Relaxed point defects in GaGeTe (R-3m)

Each is one defect in a periodic cell, named by the atoms that it adds and removes. Nearby atoms may have rearranged, and its site needn't be the most stable one. Unless it was free, the lattice is the bulk crystal's, which may come from another functional.

One Ga vacancy (Ga15Ge16Te16, charge -1), relaxed in r2SCAN+rVV10:
47
Lattice="2.0248 -10.5213 0 -10.1241 -3.5071 0 0 -4.6761 -11.6913" pbc="T T T"
Ge 0.007 -7.196 -11.599
Ge -6.015 -17.65 -11.26
Ge -8.047 -14.097 -11.269
Ge 0.013 -14.083 -11.282
Ge -6.064 -10.56 -11.345
Ge -2.082 -10.611 -11.279
Ge -4.036 -7.058 -11.326
Ge -4.113 -14.121 -11.231
Ga 0.001 -7.19 -9.108
Ga -0.013 -14.116 -8.857
Ga -6.079 -10.549 -8.903
Ga -4.066 -7.065 -8.885
Ga -8.113 -14.073 -8.838
Ga -4.105 -14.115 -8.799
Ga -2.032 -10.579 -8.848
Ga -8.052 -7.094 -8.833
Te -1.986 -8.218 -7.655
Te 0.017 -4.865 -7.738
Te -0.001 -11.763 -7.591
Te -8.126 -11.708 -7.645
Te -4.072 -11.737 -7.598
Te -4.059 -4.748 -7.572
Te -6.125 -15.287 -7.534
Te -6.033 -8.257 -7.546
Te -4.005 -13.858 -4.142
Te -8.171 -13.836 -4.061
Te -6.128 -10.417 -4.079
Te -2.014 -10.284 -4.095
Te -8.128 -6.88 -4.102
Te -4.015 -6.923 -4.087
Te -1.97 -3.414 -4.121
Te -0.011 -6.336 -3.109
Ga -8.056 -4.564 -2.963
Ga -0.048 -11.662 -2.928
Ga -4.037 -11.539 -2.866
Ga -6.139 -8.021 -2.901
Ga -3.969 -4.532 -2.93
Ga -8.108 -11.552 -2.699
Ga -2.044 -8.016 -2.694
Ge -0.01 -4.995 -0.555
Ge -8.083 -4.731 -0.521
Ge -4.052 -4.703 -0.48
Ge -2.034 -1.203 -0.487
Ge -4.054 -11.738 -0.425
Ge -6.067 -8.218 -0.45
Ge -8.025 -11.767 -0.291
Ge -2.1 -8.281 -0.302

One Ga vacancy (Ga15Ge16Te16, charge -3), relaxed in r2SCAN+rVV10:
47
Lattice="2.0248 -10.5213 0 -10.1241 -3.5071 0 0 -4.6761 -11.6913" pbc="T T T"
Ge -1.911 -10.471 -11.362
Ge -6.077 -17.543 -11.272
Ge -8.198 -13.972 -11.336
Ge -4.041 -14.021 -11.289
Ge 0.007 -14.026 -11.288
Ge -6.074 -10.53 -11.293
Ge 0.014 -7.126 -11.344
Ge -4.026 -7.032 -11.296
Ga -8.091 -14.06 -8.906
Ga -4.065 -14.068 -8.854
Ga 0.008 -14.053 -8.852
Ga -6.085 -10.552 -8.86
Ga -2.039 -10.559 -8.935
Ga -4.042 -7.05 -8.861
Ga 0.004 -7.011 -8.913
Ga -8.112 -7.028 -8.833
Te -8.112 -11.721 -7.595
Te -4.065 -11.733 -7.577
Te -0.003 -11.701 -7.604
Te -6.069 -8.213 -7.57
Te -2.002 -8.224 -7.615
Te -4.044 -4.711 -7.577
Te -6.058 -15.231 -7.535
Te 0.01 -4.684 -7.538
Te -1.977 -3.507 -4.061
Te -8.107 -14.029 -4.027
Te -4.085 -13.984 -4.037
Te -6.112 -10.477 -4.018
Te -2.057 -10.482 -4.046
Te -8.165 -7.02 -4.032
Te -4.024 -6.971 -4.027
Te -0.01 -6.916 -4.038
Ga -0.027 -11.758 -2.841
Ga -4.066 -11.654 -2.806
Ga -8.204 -11.649 -2.832
Ga -6.134 -8.072 -2.831
Ga -1.939 -8.121 -2.835
Ga -8.099 -4.741 -2.831
Ga -3.981 -4.58 -2.843
Ge 0.013 -4.665 -0.906
Ge -8.091 -11.658 -0.386
Ge -4.048 -11.69 -0.365
Ge -6.098 -8.205 -0.389
Ge -2.022 -8.154 -0.393
Ge -8.123 -4.681 -0.385
Ge -4.031 -4.706 -0.397
Ge -1.991 -1.168 -0.393

One Ga vacancy (Ga15Ge16Te16, charge -2, atomic moments summing to 0.6 μB), loosely relaxed in r2SCAN+rVV10:
47
Lattice="2.0248 -10.5213 0 -10.1241 -3.5071 0 0 -4.6761 -11.6913" pbc="T T T"
Ge -1.962 -10.511 -11.396
Ge 0.018 -7.087 -11.408
Ge -8.117 -14.018 -11.346
Ge -4.03 -14.048 -11.262
Ge 0.018 -14.04 -11.287
Ge -6.063 -10.534 -11.302
Ge -4.027 -7.036 -11.29
Ge -6.049 -17.559 -11.246
Ga -2.003 -10.545 -8.951
Ga 0.004 -7.047 -8.956
Ga -8.106 -14.051 -8.901
Ga -6.072 -10.531 -8.863
Ga -4.056 -14.08 -8.836
Ga 0.002 -14.081 -8.848
Ga -4.067 -7.051 -8.85
Ga -8.1 -7.034 -8.813
Te -8.111 -11.711 -7.615
Te -4.032 -11.715 -7.615
Te 0.003 -11.717 -7.616
Te -1.994 -8.222 -7.633
Te 0.009 -4.732 -7.571
Te -6.08 -15.221 -7.543
Te -6.074 -8.213 -7.528
Te -4.048 -4.72 -7.549
Te -8.118 -13.991 -4.053
Te -4.094 -13.97 -4.099
Te -2.064 -10.468 -4.09
Te -4.04 -6.957 -4.062
Te -1.986 -3.49 -4.106
Te -6.114 -10.475 -4.036
Te -8.28 -7.057 -3.844
Te -0.038 -6.75 -3.769
Ga -0.036 -11.74 -2.887
Ga -3.992 -4.56 -2.89
Ga -4.07 -11.654 -2.827
Ga -8.19 -11.641 -2.817
Ga -6.119 -8.07 -2.844
Ga -1.989 -8.142 -2.833
Ga -8.095 -4.689 -2.848
Ge 0.043 -4.717 -0.756
Ge -8.06 -11.701 -0.379
Ge -4.042 -11.701 -0.38
Ge -6.048 -8.207 -0.402
Ge -2.03 -8.2 -0.395
Ge -8.095 -4.667 -0.408
Ge -4.042 -4.69 -0.441
Ge -2.015 -1.17 -0.435

One Ge vacancy (Ga16Ge15Te16, charge -2), loosely relaxed in r2SCAN+rVV10:
47
Lattice="2.0248 -10.5213 0 -10.1241 -3.5071 0 0 -4.6761 -11.6913" pbc="T T T"
Ge -8.066 -14.07 -11.363
Ge -2.049 -10.59 -11.373
Ge -6.071 -10.55 -11.395
Ge -4.018 -7.052 -11.384
Ge -6.004 -17.635 -11.292
Ge -4.087 -14.123 -11.276
Ge 0.016 -14.066 -11.346
Ga 0.006 -7.162 -9.214
Ga -6.082 -10.557 -8.951
Ga -2.041 -10.578 -8.953
Ga -8.076 -14.072 -8.938
Ga -0.004 -14.093 -8.919
Ga -8.045 -7.086 -8.866
Ga -4.053 -7.06 -8.941
Ga -4.103 -14.114 -8.849
Te 0.017 -4.852 -7.787
Te -8.133 -11.711 -7.711
Te 0.014 -11.735 -7.676
Te -1.972 -8.218 -7.73
Te -6.116 -15.281 -7.566
Te -4.062 -11.734 -7.65
Te -6.019 -8.256 -7.594
Te -4.05 -4.74 -7.627
Te -4.013 -13.881 -4.191
Te -2.026 -10.306 -4.16
Te -1.993 -3.411 -4.171
Te -8.162 -13.857 -4.116
Te -6.132 -10.412 -4.113
Te -8.169 -6.909 -4.064
Te -4.027 -6.933 -4.134
Te -0.011 -6.4 -3.21
Ga -0.054 -11.661 -2.965
Ga -8.058 -4.565 -2.974
Ga -3.974 -4.543 -2.96
Ga -4.044 -11.555 -2.917
Ga -6.13 -8.021 -2.911
Ga -2.042 -8.043 -2.751
Ga -8.116 -11.575 -2.748
Ga -0.005 -4.996 -0.672
Ge -4.042 -11.738 -0.471
Ge -6.046 -8.225 -0.466
Ge -8.097 -4.708 -0.534
Ge -4.049 -4.711 -0.511
Ge -2.006 -1.187 -0.525
Ge -2.101 -8.268 -0.35
Ge -8.006 -11.752 -0.336
Ge 0.015 -2.547 -0.003

One Ge vacancy (Ga16Ge15Te16, charge -4), loosely relaxed in r2SCAN+rVV10:
47
Lattice="2.0248 -10.5213 0 -10.1241 -3.5071 0 0 -4.6761 -11.6913" pbc="T T T"
Ge -1.866 -10.43 -11.494
Ge 0.013 -7.187 -11.484
Ge -8.249 -13.942 -11.444
Ge -6.095 -10.534 -11.358
Ge -4.012 -7.035 -11.359
Ge -6.07 -17.534 -11.301
Ge -4.043 -14.028 -11.311
Ge 0.007 -14.004 -11.334
Ga -2.06 -10.557 -9.071
Ga -8.064 -14.087 -9.021
Ga -0.004 -7.003 -9.05
Ga -4.074 -14.085 -8.875
Ga 0.033 -14.034 -8.9
Ga -6.087 -10.585 -8.925
Ga -4.033 -7.055 -8.924
Ga -8.103 -7.018 -8.861
Te -8.132 -11.729 -7.701
Te -0.012 -11.676 -7.703
Te -1.991 -8.236 -7.71
Te -4.076 -11.754 -7.627
Te -6.053 -8.236 -7.634
Te -4.02 -4.716 -7.634
Te 0.026 -4.668 -7.585
Te -6.041 -15.242 -7.537
Te -8.11 -14.026 -4.085
Te -4.071 -13.978 -4.116
Te -6.096 -10.47 -4.07
Te -2.051 -10.486 -4.101
Te -4.017 -6.971 -4.089
Te -8.175 -7.021 -3.982
Te -0.012 -6.905 -3.996
Te -1.947 -3.529 -4.009
Ga -8.173 -11.663 -2.852
Ga -0.022 -11.736 -2.86
Ga -4.007 -4.584 -2.868
Ga -4.059 -11.66 -2.842
Ga -6.098 -8.078 -2.849
Ga -1.954 -8.139 -2.839
Ga -8.083 -4.702 -2.85
Ga 0.019 -4.669 -1.218
Ge -4.042 -11.689 -0.399
Ge -8.076 -11.637 -0.411
Ge -6.103 -8.225 -0.414
Ge -2.042 -8.136 -0.398
Ge -8.151 -4.665 -0.407
Ge -4.038 -4.726 -0.43
Ge -1.969 -1.148 -0.419

One Ge vacancy (Ga16Ge15Te16, charge -3, atomic moments summing to 0.5 μB), relaxed in r2SCAN+rVV10:
47
Lattice="2.0248 -10.5213 0 -10.1241 -3.5071 0 0 -4.6761 -11.6913" pbc="T T T"
Ge 0.023 -7.1 -11.471
Ge -8.132 -14.011 -11.427
Ge 0.005 -14.029 -11.351
Ge -6.079 -10.537 -11.357
Ge -1.968 -10.499 -11.441
Ge -4.02 -7.037 -11.356
Ge -6.054 -17.55 -11.303
Ge -4.041 -14.047 -11.321
Ga -8.078 -14.056 -9.003
Ga -2.052 -10.548 -9.015
Ga 0.001 -7.027 -9.027
Ga -4.061 -14.078 -8.891
Ga 0.011 -14.066 -8.919
Ga -6.075 -10.556 -8.921
Ga -4.038 -7.055 -8.92
Ga -8.116 -7.043 -8.867
Te -8.125 -11.722 -7.692
Te -0.001 -11.692 -7.716
Te -1.984 -8.225 -7.69
Te -6.071 -15.231 -7.601
Te -4.056 -11.739 -7.637
Te -6.056 -8.219 -7.623
Te -4.035 -4.721 -7.632
Te 0.001 -4.712 -7.612
Te -8.123 -14.002 -4.114
Te -4.067 -13.974 -4.133
Te -6.095 -10.479 -4.081
Te -2.038 -10.453 -4.121
Te -4.032 -6.958 -4.124
Te -1.959 -3.51 -4.076
Te -8.212 -7.028 -3.972
Te -0.005 -6.787 -3.845
Ga -8.168 -11.657 -2.862
Ga -4.039 -11.652 -2.873
Ga -0.02 -11.738 -2.913
Ga -6.111 -8.068 -2.902
Ga -1.975 -8.108 -2.867
Ga -8.094 -4.695 -2.9
Ga -3.993 -4.58 -2.92
Ga 0.019 -4.719 -0.703
Ge -6.061 -8.208 -0.463
Ge -8.106 -4.659 -0.455
Ge -4.053 -4.703 -0.474
Ge -1.998 -1.162 -0.465
Ge -8.067 -11.695 -0.426
Ge -4.037 -11.702 -0.431
Ge -2.045 -8.182 -0.432

One Te vacancy (Ga16Ge16Te15, charge +2), relaxed in r2SCAN+rVV10:
47
Lattice="2.0248 -10.5213 0 -10.1241 -3.5071 0 0 -4.6761 -11.6913" pbc="T T T"
Ge -6.085 -17.559 -11.382
Ge 0.016 -14.038 -11.403
Ge 0.006 -6.954 -11.357
Ge -8.082 -14.017 -11.274
Ge -4.053 -14.034 -11.255
Ge -6.049 -10.539 -11.274
Ge -2.035 -10.51 -11.251
Ge -4.059 -7.03 -11.286
Ga -0.347 -13.872 -9.016
Ga 0.001 -7.387 -8.978
Ga -7.768 -6.876 -8.999
Ga -8.088 -14.099 -8.845
Ga -4.065 -14.043 -8.805
Ga -6.081 -10.563 -8.842
Ga -2.085 -10.556 -8.807
Ga -4.024 -7.04 -8.849
Te 0.011 -11.746 -7.553
Te -6.094 -15.288 -7.513
Te -8.111 -11.725 -7.546
Te -4.076 -11.727 -7.508
Te -6.081 -8.222 -7.543
Te -2.003 -8.183 -7.513
Te -4.017 -4.725 -7.529
Te -8.102 -13.996 -4.096
Te -4.043 -14 -4.101
Te -6.068 -10.489 -4.1
Te -2.023 -10.478 -4.098
Te -8.114 -7.006 -4.088
Te -4.061 -6.982 -4.091
Te -0.011 -6.963 -4.055
Te -2.008 -3.503 -4.103
Ga -8.087 -11.654 -2.858
Ga -4.035 -11.664 -2.856
Ga 0.004 -11.685 -2.875
Ga -8.09 -4.658 -2.87
Ga -6.07 -8.16 -2.831
Ga -2.034 -8.151 -2.836
Ga -4.039 -4.645 -2.839
Ga 0.005 -4.634 -2.794
Ge -8.094 -11.655 -0.421
Ge -4.037 -11.673 -0.408
Ge -6.067 -8.183 -0.393
Ge -2.062 -8.156 -0.392
Ge -8.054 -4.698 -0.431
Ge -4.052 -4.676 -0.399
Ge -2.061 -1.182 -0.435
Ge -0.004 -4.674 -0.346

One Te vacancy (Ga16Ge16Te15, charge -2), loosely relaxed in r2SCAN+rVV10:
47
Lattice="2.0248 -10.5213 0 -10.1241 -3.5071 0 0 -4.6761 -11.6913" pbc="T T T"
Ge -6.051 -17.553 -11.262
Ge -8.109 -14.033 -11.256
Ge -4.062 -14.025 -11.284
Ge -0.043 -14.037 -11.273
Ge -6.097 -10.5 -11.291
Ge -4.04 -6.996 -11.302
Ge -2.032 -10.492 -11.25
Ge -0.005 -6.839 -11.166
Ga -4 -7.106 -8.851
Ga 0.212 -14.517 -8.841
Ga -4.096 -14.181 -8.846
Ga -8.107 -14.068 -8.809
Ga -6.092 -10.618 -8.839
Ga -1.949 -10.553 -8.803
Ga -8.234 -7.565 -8.837
Ga 0.034 -5.87 -8.836
Te -6.144 -15.489 -7.685
Te 0.054 -11.931 -7.693
Te -8.165 -11.67 -7.676
Te -1.825 -8.052 -7.721
Te -4.044 -11.789 -7.621
Te -5.978 -8.302 -7.575
Te -4.088 -4.772 -7.61
Te -8.121 -13.991 -4.151
Te -2.043 -10.451 -4.166
Te -4.035 -13.994 -4.148
Te -6.095 -10.506 -4.093
Te -8.137 -7.024 -4.12
Te -4.079 -6.985 -4.133
Te -2.008 -3.518 -4.129
Te -0.009 -6.93 -3.986
Ga -4.029 -11.66 -2.851
Ga -0.028 -11.672 -2.902
Ga -8.094 -4.654 -2.904
Ga -8.1 -11.695 -2.789
Ga -6.081 -8.162 -2.832
Ga -2.065 -8.148 -2.82
Ga -4.049 -4.656 -2.844
Ga -0.004 -4.581 -2.694
Ge -8.114 -4.649 -0.483
Ge -2.039 -1.144 -0.483
Ge -8.116 -11.708 -0.364
Ge -4.056 -11.678 -0.411
Ge -6.096 -8.169 -0.391
Ge -2.047 -8.151 -0.387
Ge -4.063 -4.66 -0.4
Ge -0.006 -4.554 -0.237

One Te vacancy (Ga16Ge16Te15, charge -4), relaxed in r2SCAN+rVV10:
47
Lattice="2.0248 -10.5213 0 -10.1241 -3.5071 0 0 -4.6761 -11.6913" pbc="T T T"
Ge -8.107 -14.055 -11.28
Ge -4.042 -14.046 -11.302
Ge -6.107 -10.505 -11.304
Ge -2.021 -10.541 -11.3
Ge -4.033 -6.994 -11.307
Ge -6.066 -17.518 -11.209
Ge 0.03 -14.047 -11.183
Ge -0.007 -6.925 -11.079
Ga -4.072 -14.173 -8.852
Ga -2.002 -10.577 -8.853
Ga -8.088 -14.059 -8.815
Ga -6.136 -10.542 -8.848
Ga -8.713 -7.379 -8.769
Ga -4.05 -7.062 -8.845
Ga 0.693 -14.423 -8.728
Ga -0.02 -6.235 -8.539
Te -4.074 -11.77 -7.679
Te 0.018 -11.81 -7.694
Te -8.149 -11.707 -7.658
Te -6.135 -8.196 -7.697
Te -1.997 -8.231 -7.689
Te -3.98 -4.687 -7.719
Te -6.109 -15.34 -7.631
Te -1.985 -10.479 -4.21
Te -4.078 -6.988 -4.157
Te -8.097 -14 -4.144
Te -4.042 -14.004 -4.141
Te -6.065 -10.487 -4.141
Te -8.122 -6.997 -4.114
Te -0.017 -6.938 -4.109
Te -2.012 -3.503 -4.137
Ga -3.993 -11.643 -2.872
Ga -2.032 -8.17 -2.854
Ga -8.098 -11.66 -2.848
Ga 0.006 -11.664 -2.848
Ga -6.074 -8.162 -2.84
Ga -4.047 -4.663 -2.849
Ga -8.1 -4.632 -2.827
Ga -0.002 -4.625 -2.752
Ge -8.104 -11.714 -0.437
Ge -4.066 -11.705 -0.439
Ge -6.085 -8.181 -0.398
Ge -1.987 -8.217 -0.408
Ge -4.057 -4.67 -0.406
Ge -8.15 -4.639 -0.41
Ge -2.004 -1.15 -0.427
Ge -0.002 -4.583 -0.301

One Te vacancy (Ga16Ge16Te15, charge -1, atomic moments summing to 0.6 μB), relaxed in r2SCAN+rVV10:
47
Lattice="2.0248 -10.5213 0 -10.1241 -3.5071 0 0 -4.6761 -11.6913" pbc="T T T"
Ge -6.069 -17.576 -11.301
Ge -0.002 -14.068 -11.276
Ge -8.1 -14.033 -11.27
Ge -4.059 -14.038 -11.268
Ge -6.088 -10.512 -11.303
Ge -2.024 -10.505 -11.254
Ge -4.043 -7.009 -11.306
Ge 0.006 -6.891 -11.217
Ga -6.102 -10.585 -8.857
Ga -8.268 -7.428 -8.857
Ga -4.032 -7.064 -8.859
Ga 0.227 -14.443 -8.828
Ga -4.073 -14.148 -8.829
Ga -8.13 -14.032 -8.829
Ga -1.959 -10.535 -8.813
Ga 0.004 -6.072 -8.848
Te -6.159 -15.422 -7.659
Te 0.055 -11.897 -7.667
Te -8.208 -11.6 -7.68
Te -1.863 -8.028 -7.699
Te -4.055 -11.75 -7.614
Te -6.045 -8.262 -7.59
Te -4.05 -4.754 -7.575
Te -8.115 -13.993 -4.152
Te -4.032 -14.002 -4.141
Te -6.09 -10.507 -4.102
Te -2.046 -10.472 -4.127
Te -8.125 -7.028 -4.12
Te -4.047 -7.003 -4.093
Te -2.004 -3.522 -4.128
Te -0.011 -6.947 -3.992
Ga -0.011 -11.684 -2.901
Ga -8.094 -4.662 -2.915
Ga -8.094 -11.691 -2.809
Ga -4.052 -11.675 -2.841
Ga -6.074 -8.17 -2.832
Ga -2.033 -8.172 -2.782
Ga -4.041 -4.66 -2.839
Ga 0.003 -4.596 -2.721
Ge -8.107 -4.674 -0.494
Ge -2.032 -1.171 -0.481
Ge -8.107 -11.705 -0.381
Ge -4.059 -11.689 -0.393
Ge -6.083 -8.179 -0.391
Ge -4.055 -4.672 -0.396
Ge -2.03 -8.177 -0.345
Ge -0.001 -4.593 -0.271

One Te vacancy (Ga16Ge16Te15, charge -3, atomic moments summing to 0.6 μB), loosely relaxed in r2SCAN+rVV10:
47
Lattice="2.0248 -10.5213 0 -10.1241 -3.5071 0 0 -4.6761 -11.6913" pbc="T T T"
Ge -6.037 -17.52 -11.27
Ge -8.112 -14.034 -11.259
Ge -4.055 -14.029 -11.301
Ge -0.041 -14.031 -11.265
Ge -6.107 -10.498 -11.297
Ge -2.036 -10.51 -11.264
Ge -4.035 -6.99 -11.314
Ge -0.011 -6.821 -11.067
Ga -4.093 -14.216 -8.862
Ga -8.337 -7.509 -8.854
Ga -3.988 -7.121 -8.863
Ga 0.327 -14.469 -8.831
Ga -8.084 -14.072 -8.808
Ga -6.131 -10.621 -8.847
Ga -2.014 -10.6 -8.814
Ga 0.039 -5.89 -8.647
Te -6.131 -15.481 -7.677
Te 0.039 -11.906 -7.716
Te -8.181 -11.707 -7.676
Te -1.87 -8.176 -7.741
Te -4.043 -4.765 -7.664
Te -4.091 -11.839 -7.643
Te -6.016 -8.285 -7.639
Te -1.999 -10.456 -4.211
Te -4.09 -6.984 -4.158
Te -8.103 -13.99 -4.146
Te -4.034 -13.997 -4.141
Te -6.084 -10.496 -4.109
Te -8.138 -7.004 -4.095
Te -2.004 -3.515 -4.116
Te -0.006 -6.913 -3.999
Ga -0.008 -11.664 -2.882
Ga -3.994 -11.637 -2.881
Ga -8.094 -4.635 -2.857
Ga -8.094 -11.682 -2.798
Ga -6.079 -8.16 -2.832
Ga -2.065 -8.152 -2.85
Ga -4.048 -4.664 -2.841
Ga -0.003 -4.577 -2.665
Ge -2.022 -1.142 -0.463
Ge -8.117 -11.708 -0.379
Ge -4.044 -11.672 -0.448
Ge -6.095 -8.169 -0.393
Ge -2.039 -8.162 -0.417
Ge -4.065 -4.662 -0.398
Ge -8.135 -4.636 -0.442
Ge -0.011 -4.532 -0.206

One interstitial Ga atom (Ga17Ge16Te16, charge +3), relaxed in r2SCAN+rVV10:
49
Lattice="2.0248 -10.5213 0 -10.1241 -3.5071 0 0 -4.6761 -11.6913" pbc="T T T"
Ge -4.035 -14 -11.569
Ge -6.093 -17.527 -11.303
Ge -8.094 -14.038 -11.314
Ge -0.001 -14.047 -11.311
Ge -6.063 -10.555 -11.293
Ge -1.995 -10.561 -11.272
Ge -4.03 -7.009 -11.292
Ge -0.024 -7.045 -11.227
Ga -4.031 -14.047 -9.209
Ga -8.167 -13.954 -8.864
Ga 0.088 -13.969 -8.871
Ga -8.105 -7.184 -8.855
Ga -4.092 -7.185 -8.851
Ga -6.204 -10.566 -8.842
Ga -1.907 -10.536 -8.82
Ga -0.067 -7.052 -8.79
Te -5.998 -15.194 -7.784
Te -4.098 -4.684 -7.751
Te -4.049 -11.807 -7.72
Te -8.144 -11.71 -7.509
Te 0.061 -11.716 -7.51
Te -6.09 -8.268 -7.526
Te -2.065 -8.243 -7.507
Te -0.025 -4.707 -7.534
Ga -4.051 -14.091 -6.209
Te -8.129 -6.96 -4.151
Te 0.045 -6.962 -4.169
Te -8.09 -13.999 -4.099
Te -6.075 -10.496 -4.134
Te -2.01 -10.51 -4.139
Te -4.043 -6.985 -4.142
Te -2.029 -3.487 -4.105
Te -4.035 -14.054 -3.615
Ga -6.097 -8.125 -2.913
Ga -1.957 -8.141 -2.937
Ga 0.016 -4.667 -2.852
Ga -8.095 -11.653 -2.85
Ga 0.002 -11.674 -2.837
Ga -4.041 -11.488 -2.802
Ga -8.276 -4.761 -2.724
Ga -3.843 -4.784 -2.727
Ge -6.121 -8.172 -0.483
Ge -1.967 -8.169 -0.501
Ge -8.116 -11.688 -0.402
Ge -4.048 -11.717 -0.39
Ge -0.005 -4.677 -0.395
Ge -2.009 -1.177 -0.392
Ge -8.126 -4.698 -0.289
Ge -4.028 -4.695 -0.292

One interstitial Ga atom (Ga17Ge16Te16, charge -1), relaxed in r2SCAN+rVV10:
49
Lattice="2.0248 -10.5213 0 -10.1241 -3.5071 0 0 -4.6761 -11.6913" pbc="T T T"
Ge -6.077 -17.548 -11.277
Ge -8.053 -14.028 -11.316
Ge -4.062 -14.03 -11.307
Ge 0.023 -14.03 -11.289
Ge -6.086 -10.529 -11.33
Ge -2.019 -10.52 -11.289
Ge -4.041 -7.019 -11.328
Ge 0.004 -7.032 -11.223
Ga -8.062 -14.067 -8.879
Ga -4.092 -14.059 -8.873
Ga 0.023 -14.047 -8.859
Ga -6.127 -10.544 -8.913
Ga -2.019 -10.537 -8.859
Ga -4.054 -7.07 -8.889
Ga -0.022 -7.064 -8.791
Ga -8.109 -7.036 -8.844
Te -8.067 -11.74 -7.601
Te -4.066 -11.715 -7.638
Te 0.002 -11.727 -7.581
Te -6.065 -8.233 -7.635
Te -2.066 -8.234 -7.556
Te -4.043 -4.689 -7.626
Te 0.009 -4.697 -7.574
Te -6.047 -15.237 -7.546
Ga -2.019 -12.858 -5.848
Te -8.129 -13.989 -4.156
Te -4.043 -13.998 -4.116
Te -6.081 -10.502 -4.122
Te -2.029 -10.514 -4.067
Te -8.139 -6.966 -4.096
Te -4.011 -6.973 -4.144
Te -0.005 -6.971 -4.071
Te -2.001 -3.486 -4.057
Ga -8.09 -11.67 -2.855
Ga -6.059 -8.134 -2.908
Ga -4.074 -11.676 -2.837
Ga 0.051 -11.662 -2.823
Ga -2.018 -8.13 -2.813
Ga -4.051 -4.669 -2.842
Ga 0.051 -4.666 -2.783
Ga -8.138 -4.636 -2.823
Ge -6.07 -8.172 -0.476
Ge -8.088 -11.686 -0.421
Ge -4.065 -11.693 -0.407
Ge -2.026 -8.186 -0.375
Ge -8.138 -4.683 -0.385
Ge -4.049 -4.686 -0.412
Ge 0.018 -4.676 -0.366
Ge -2.003 -1.172 -0.388

One interstitial Ga atom (Ga17Ge16Te16, charge -3), relaxed in r2SCAN+rVV10:
49
Lattice="2.0248 -10.5213 0 -10.1241 -3.5071 0 0 -4.6761 -11.6913" pbc="T T T"
Ge -6.11 -10.514 -11.426
Ge -6.065 -17.543 -11.292
Ge -8.032 -14.045 -11.257
Ge -4.055 -14.019 -11.27
Ge -0.018 -14.038 -11.332
Ge -4.01 -7.08 -11.318
Ge -2.029 -10.49 -11.219
Ge 0.004 -7.019 -11.232
Ga -6.01 -10.605 -9.01
Ga -0.004 -14.05 -8.888
Ga -8.062 -7.058 -8.85
Ga -4.051 -7.033 -8.865
Ga -8.01 -14.103 -8.829
Ga -4.058 -14.042 -8.822
Ga -2.03 -10.444 -8.802
Ga 0.012 -7.056 -8.805
Te -8.022 -11.726 -7.644
Te -0.007 -11.731 -7.583
Te -6.054 -8.306 -7.648
Te 0.016 -4.676 -7.601
Te -6.001 -15.28 -7.483
Te -4.025 -11.707 -7.54
Te -2.008 -8.141 -7.474
Te -4.015 -4.657 -7.533
Ga -2.02 -12.859 -5.849
Te -8.18 -13.955 -4.207
Te -2.064 -10.544 -4.165
Te -4.064 -7.055 -4.227
Te -2.043 -3.499 -4.163
Te -4.038 -13.989 -4.115
Te -6.084 -10.521 -4.103
Te -8.17 -6.976 -4.053
Te -0.016 -6.91 -4.047
Ga -0.001 -11.689 -2.875
Ga -6.076 -8.143 -2.897
Ga -4.042 -4.753 -2.898
Ga -8.183 -4.601 -2.868
Ga -8.121 -11.653 -2.848
Ga -4.049 -11.669 -2.809
Ga -2.029 -8.171 -2.829
Ga -0.054 -4.603 -2.694
Ge -6.073 -8.184 -0.469
Ge -4.038 -4.712 -0.48
Ge -8.106 -11.688 -0.406
Ge -4.029 -11.686 -0.365
Ge -2.063 -8.124 -0.376
Ge -8.161 -4.663 -0.442
Ge -2.018 -1.185 -0.426
Ge 0.043 -4.689 -0.277

One interstitial Ga atom (Ga17Ge16Te16, charge +2, atomic moments summing to 0.6 μB), relaxed in r2SCAN+rVV10:
49
Lattice="2.0248 -10.5213 0 -10.1241 -3.5071 0 0 -4.6761 -11.6913" pbc="T T T"
Ge -4.04 -13.981 -11.48
Ge -6.088 -17.538 -11.333
Ge -8.104 -14.033 -11.347
Ge 0.008 -14.042 -11.33
Ge -1.962 -10.558 -11.259
Ge -6.071 -10.54 -11.318
Ge -4.028 -7.016 -11.304
Ge -0.03 -7.054 -11.223
Ga -4.048 -14.02 -9.112
Ga -8.178 -13.989 -8.908
Ga 0.057 -14.008 -8.893
Ga -6.174 -10.559 -8.879
Ga -8.109 -7.151 -8.9
Ga -4.066 -7.138 -8.869
Ga -1.906 -10.547 -8.83
Ga -0.059 -7.062 -8.797
Te -6.058 -15.219 -7.786
Te -4.046 -11.735 -7.708
Te -4.08 -4.691 -7.734
Te -8.129 -11.728 -7.554
Te -6.087 -8.245 -7.583
Te -0.014 -4.705 -7.575
Te 0.062 -11.742 -7.53
Te -2.055 -8.246 -7.527
Ga -4.098 -14.072 -6.082
Te -8.114 -6.971 -4.179
Te 0.038 -6.977 -4.173
Te -8.097 -14.005 -4.129
Te -6.063 -10.502 -4.141
Te -2.015 -10.509 -4.13
Te -4.037 -6.993 -4.136
Te -2.027 -3.483 -4.125
Te -6.066 -3.543 -3.414
Ga -8.089 -11.661 -2.866
Ga -6.091 -8.135 -2.906
Ga -1.96 -8.146 -2.91
Ga 0.021 -4.663 -2.881
Ga 0.006 -11.675 -2.841
Ga -4.042 -11.473 -2.766
Ga -8.321 -4.792 -2.727
Ga -3.816 -4.794 -2.712
Ge -6.111 -8.17 -0.476
Ge -1.979 -8.168 -0.475
Ge -8.11 -11.688 -0.429
Ge -4.045 -11.681 -0.363
Ge -0.002 -4.666 -0.43
Ge -2.006 -1.179 -0.398
Ge -8.151 -4.709 -0.314
Ge -4 -4.709 -0.292
